Relaxed structures: Mg6InSn

In Mg6InSn, every Mg atom was replaced by Li or Zn. Each began in the structure of Mg6InSn, and the atoms and the lattice relaxed within its symmetry.

Mg6InSn (P-6m2), relaxed in PBEsol (our DFT code):
{"group": "P-6m2", "cell": {"a": 6.259, "c": 5.208}, "sites": [["In", "1a", 0, 0, 0], ["Mg", "3j", 0.5004, 0.0008, 0], ["Mg", "3k", 0.3323, 0.1662, 0.5], ["Sn", "1d", "1/3", "2/3", 0.5]]}

Mg6InSn (P-6m2), relaxed in AM05 (VASP):
{"group": "P-6m2", "cell": {"a": 6.271, "c": 5.212}, "sites": [["In", "1a", 0, 0, 0], ["Mg", "3j", 0.5005, 0.001, 0], ["Mg", "3k", 0.3326, 0.1663, 0.5], ["Sn", "1d", "1/3", "2/3", 0.5]]}

Mg6InSn (P-6m2), relaxed in r2SCAN+D3(BJ) (VASP):
{"group": "P-6m2", "cell": {"a": 6.217, "c": 5.145}, "sites": [["In", "1a", 0, 0, 0], ["Mg", "3j", 0.5009, 0.0017, 0], ["Mg", "3k", 0.3332, 0.1666, 0.5], ["Sn", "1d", "1/3", "2/3", 0.5]]}

Li6InSn (P-6m2), relaxed in PBEsol (our DFT code):
{"group": "P-6m2", "cell": {"a": 5.916, "c": 4.784}, "sites": [["In", "1a", 0, 0, 0], ["Li", "3j", 0.0155, 0.5078, 0], ["Li", "3k", 0.3273, 0.1637, 0.5], ["Sn", "1d", "1/3", "2/3", 0.5]]}

Li6InSn (P-6m2), relaxed in AM05 (VASP):
{"group": "P-6m2", "cell": {"a": 5.957, "c": 4.819}, "sites": [["In", "1a", 0, 0, 0], ["Li", "3j", 0.0145, 0.5072, 0], ["Li", "3k", 0.3281, 0.164, 0.5], ["Sn", "1d", "1/3", "2/3", 0.5]]}

Li6InSn (P-6m2), relaxed in r2SCAN+D3(BJ) (VASP):
{"group": "P-6m2", "cell": {"a": 5.873, "c": 4.756}, "sites": [["In", "1a", 0, 0, 0], ["Li", "3j", 0.0154, 0.5077, 0], ["Li", "3k", 0.3262, 0.1631, 0.5], ["Sn", "1d", "1/3", "2/3", 0.5]]}

Zn6InSn (P-6m2), unstable to distortion according to a learned potential, relaxed in PBEsol (our DFT code):
{"group": "P-6m2", "cell": {"a": 5.705, "c": 4.939}, "sites": [["In", "1a", 0, 0, 0], ["Sn", "1d", "1/3", "2/3", 0.5], ["Zn", "3j", 0.508, 0.016, 0], ["Zn", "3k", 0.3477, 0.1738, 0.5]]}

Zn6InSn (P-6m2), unstable to distortion according to a learned potential, relaxed in AM05 (VASP):
{"group": "P-6m2", "cell": {"a": 5.71, "c": 4.924}, "sites": [["In", "1a", 0, 0, 0], ["Sn", "1d", "1/3", "2/3", 0.5], ["Zn", "3j", 0.5078, 0.0155, 0], ["Zn", "3k", 0.3476, 0.1738, 0.5]]}

Zn6InSn (P-6m2), unstable to distortion according to a learned potential, relaxed in r2SCAN+D3(BJ) (VASP):
{"group": "P-6m2", "cell": {"a": 5.679, "c": 4.939}, "sites": [["In", "1a", 0, 0, 0], ["Sn", "1d", "1/3", "2/3", 0.5], ["Zn", "3j", 0.5077, 0.0153, 0], ["Zn", "3k", 0.3468, 0.1734, 0.5]]}

Li6InSn (P-6m2), held on the lattice of Mg6InSn, relaxed in r2SCAN (our DFT code):
{"group": "P-6m2", "cell": {"a": 6.277, "c": 5.204}, "sites": [["In", "1a", 0, 0, 0], ["Li", "3j", 0.0227, 0.5113, 0], ["Li", "3k", 0.3204, 0.1602, 0.5], ["Sn", "1d", "1/3", "2/3", 0.5]]}

Li6InSn (P-6m2), held on the lattice of Mg6InSn, relaxed in PBEsol (our DFT code):
{"group": "P-6m2", "cell": {"a": 6.259, "c": 5.207}, "sites": [["In", "1a", 0, 0, 0], ["Li", "3j", 0.0216, 0.5108, 0], ["Li", "3k", 0.3209, 0.1605, 0.5], ["Sn", "1d", "1/3", "2/3", 0.5]]}

Li6InSn (P-6m2), held on the lattice of Mg6InSn, relaxed in AM05 (VASP):
{"group": "P-6m2", "cell": {"a": 6.271, "c": 5.212}, "sites": [["In", "1a", 0, 0, 0], ["Li", "3j", 0.0196, 0.5098, 0], ["Li", "3k", 0.3231, 0.1615, 0.5], ["Sn", "1d", "1/3", "2/3", 0.5]]}

Li6InSn (P-6m2), held on the lattice of Mg6InSn, relaxed in r2SCAN+D3(BJ) (VASP):
{"group": "P-6m2", "cell": {"a": 6.217, "c": 5.145}, "sites": [["In", "1a", 0, 0, 0], ["Li", "3j", 0.0219, 0.511, 0], ["Li", "3k", 0.3216, 0.1608, 0.5], ["Sn", "1d", "1/3", "2/3", 0.5]]}
